Relaxed structures from a DFT study of an O vacancy near the interface of amorphous SiO2 on amorphous InGaZnO4 (model 2)

They can include metastable forms and reference structures, such as a clean host or a free molecule. Learned potentials proposed many of the starting structures, and made any amorphous part.

A reaction's end (Ga20H2In20O150Si35Zn20), relaxed in HSE06:
247
Lattice="11 0 0 0 11 0 0 0 26.7144" pbc="T T T"
In 8.287 5.714 0.05
O 6.923 1.427 0.109
In 10.986 9.043 0.114
O 3.522 9.094 0.143
Zn 8.985 1.165 0.193
O 7.189 3.912 0.532
Zn 10.662 3.551 0.614
O 6.642 6.874 0.738
O 6.778 9.457 0.937
Zn 5.863 0.137 0.951
O 9.716 10.57 0.969
Ga 2.524 10.564 1.098
Zn 2.682 7.602 1.248
O 9.77 7.885 1.394
O 9.47 2.41 1.738
Zn 2.298 2.595 1.713
O 3.947 6.258 1.705
O 4.21 0.056 1.795
O 1.455 9.208 1.811
O 0.947 4.098 2.024
O 9.016 5.341 2.044
O 1.605 0.881 2.146
Zn 10.695 6.531 2.341
In 8.479 9.245 2.277
Zn 10.524 0.762 2.416
In 7.866 3.426 2.584
In 5.702 6.651 2.605
O 1.479 6.848 2.931
O 3.474 3.35 2.968
In 2.822 5.271 3.187
O 6.572 2.009 3.364
O 7.44 7.633 3.445
Ga 4.54 10.263 3.454
O 8.899 10.827 3.525
O 6.731 5.061 3.629
Ga 1.617 8.597 3.627
O 3.519 8.755 3.707
In 0.055 3.62 3.822
Ga 8.465 5.982 3.793
O 6.333 10.186 3.758
Zn 4.77 2.393 3.992
O 0.122 1.645 4.209
Zn 1.888 0.833 4.253
Ga 7.323 0.667 4.42
O 9.122 4.051 4.358
O 4.418 6.253 4.411
O 10.049 6.688 4.399
O 3.84 0.613 4.492
O 0.899 10.012 4.602
Zn 10.065 0.095 5.122
O 1.519 4.654 5.064
Zn 6.862 8.675 5.1
Ga 5.712 5.125 5.31
Ga 3.692 7.709 5.445
O 1.767 7.779 5.523
O 8.604 1.332 5.626
O 4.541 3.647 5.567
O 5.016 8.987 5.961
Ga 2.746 3.62 6.103
In 0.227 6.342 6.087
O 6.621 6.694 6.112
O 8.293 9.542 6.085
O 6.161 0.931 6.212
O 2.314 1.816 6.213
In 8.999 3.228 6.367
O 7.024 4.194 6.377
Ga 1.071 9.478 6.443
In 4.306 0.028 6.488
O 10.972 10.965 6.9
O 3.933 6.671 7.014
O 9.529 5.293 7.069
Zn 6.146 2.652 7.237
O 2.679 9.861 7.235
Zn 7.857 0.357 7.264
O 10.851 3.002 7.342
Ga 7.715 5.759 7.292
Ga 0.87 1.485 7.359
O 10.85 8.311 7.415
Zn 5.545 7.703 7.473
Ga 9.028 8.801 7.555
O 2.78 4.104 7.862
O 8.031 2.246 8.093
O 1.037 6.084 8.128
Ga 2.932 5.936 8.335
O 8.182 7.364 8.326
O 4.421 0.542 8.551
Zn 10.948 4.497 8.57
Zn 3.322 2.503 8.848
O 8.362 10.083 8.762
O 1.659 1.432 9.018
O 5.364 3.013 8.956
O 7.155 5.215 9.03
O 5.411 8.672 9.052
In 3.538 9.643 9.13
Ga 0.641 7.787 9.193
O 2.548 7.707 9.53
Ga 8.597 2.643 9.769
Ga 5.606 4.605 9.847
O 4.123 5.714 9.772
Ga 8.689 6.128 9.775
O 0.502 9.526 10.022
Zn 9.837 10.528 9.987
O 9.963 1.467 10.119
O 9.484 4.339 10.064
O 10.296 7.034 10.175
In 7.045 8.887 10.259
In 5.236 1.239 10.378
Ga 0.695 1.954 10.464
O 3.701 2.576 10.829
O 1.092 3.754 10.786
O 7.328 2.037 11.016
O 3.51 10.527 11.009
Ga 3.704 7.025 11.119
O 7.874 7.068 11.149
O 6.093 10.538 11.289
O 8.738 9.669 11.475
Ga 2.768 3.868 11.64
O 5.812 4.699 11.675
In 1.594 10.054 11.707
Zn 10.624 4.621 11.803
O 5.312 7.779 11.857
O 0.914 1.026 12.014
O 2.995 5.638 12.228
In 9.671 7.88 12.197
O 2.746 8.239 12.265
In 7.644 0.33 12.373
Zn 6.744 3.265 12.526
O 10.829 6.248 12.736
In 6.702 6.311 12.719
In 4.447 9.589 12.694
Zn 1.48 7.026 13.176
O 10.3 3.221 13.313
O 7.997 4.523 13.288
O 0.34 8.963 13.288
O 6.12 1.704 13.397
O 2.626 3.376 13.413
O 2.391 10.527 13.73
In 0.997 2.014 13.795
O 8.224 7.46 13.799
O 8.812 0.389 13.946
In 3.495 5.041 14.241
O 5.537 10.386 14.225
Si 9.179 3.963 14.27
O 5.351 6.108 14.404
Si 1.147 9.817 14.448
Si 5.596 0.918 14.725
H 9.829 5.069 14.927
O 0.116 10.958 14.987
O 2.261 6.504 15.057
Si 9.496 10.754 15.218
O 4.159 1.473 15.255
O 8.505 2.966 15.367
Si 8.342 7.818 15.372
O 9.134 9.212 15.518
O 4.19 8.146 15.646
O 1.619 2.365 15.657
Si 5.419 7.091 15.726
O 1.593 8.921 15.704
O 6.801 7.867 15.902
O 6.622 1.198 15.96
Si 2.648 7.759 16.028
Si 3.131 2.353 16.106
O 3.839 3.924 16.141
O 9.128 6.748 16.28
Si 8.048 1.818 16.411
O 9.135 0.63 16.518
O 5.135 6.082 16.951
O 10.616 4.74 17.108
Si 4.634 4.635 17.424
Si 9.464 5.792 17.531
O 2.594 7.54 17.614
O 3.087 1.973 17.665
H 0.059 4.221 17.783
O 8.019 2.411 17.916
O 5.859 3.732 17.881
O 8.103 5.059 18.007
O 0.697 0.862 18.5
Si 7.35 3.735 18.522
O 3.628 4.821 18.647
O 9.984 6.701 18.746
Si 1.991 1.828 18.828
Si 2.642 7.963 19.171
O 1.383 3.265 19.3
O 2.999 9.516 19.426
O 9.887 9.826 19.485
Si 10.849 0.135 19.689
O 1.232 7.557 19.801
O 3.746 7.09 19.948
O 2.895 1.141 19.984
O 7.321 3.7 20.136
Si 3.856 5.498 20.109
Si 10.875 6.757 20.075
O 9.919 1.246 20.443
Si 2.588 10.648 20.52
O 0.181 5.242 20.595
Si 1.315 4.085 20.711
O 5.326 5.261 20.651
O 0.997 10.584 20.7
Si 9.427 9.149 20.924
O 2.719 4.825 21.033
O 10.05 7.681 21.106
O 7.823 9.144 21.182
Si 6.493 4.406 21.34
O 1.054 2.964 21.838
Si 9.373 0.795 21.912
O 3.271 10.469 21.937
O 7.761 0.658 22.045
O 9.892 10.239 22.072
O 5.784 3.282 22.246
O 7.392 5.408 22.198
O 5.711 9.924 22.43
Si 7.294 10.114 22.392
O 9.987 1.805 22.998
Si 4.41 10.636 23.039
Si 0.472 2.41 23.23
O 4.809 1.147 23.395
O 9.633 5.088 23.423
O 8.633 7.441 23.422
Si 8.21 5.877 23.512
Si 5.247 2.67 23.615
O 7.883 9.831 23.883
O 1.337 1.292 24.033
O 3.902 3.411 24.183
O 0.527 3.613 24.281
O 0.925 6.116 24.306
O 3.864 9.943 24.377
Si 10.773 5.003 24.533
Si 8.838 8.65 24.473
O 6.407 2.836 24.739
O 3.229 7.383 24.812
O 7.478 5.564 24.883
O 10.308 9.056 24.896
Si 2.058 6.435 25.411
Si 3.998 8.696 25.379
O 5.583 8.369 25.462
Si 1.174 1.318 25.662
Si 3.424 3.568 25.714
O 2.742 5.011 25.918
O 8.147 8.121 25.869
O 10.191 4.987 26.063
O 10.752 1.881 26.175
O 2.338 2.42 26.257
O 1.52 10.864 26.259
Si 6.314 2.89 26.358
O 1.32 7.193 26.621
Si 6.707 8.235 26.583
O 4.718 3.19 26.656
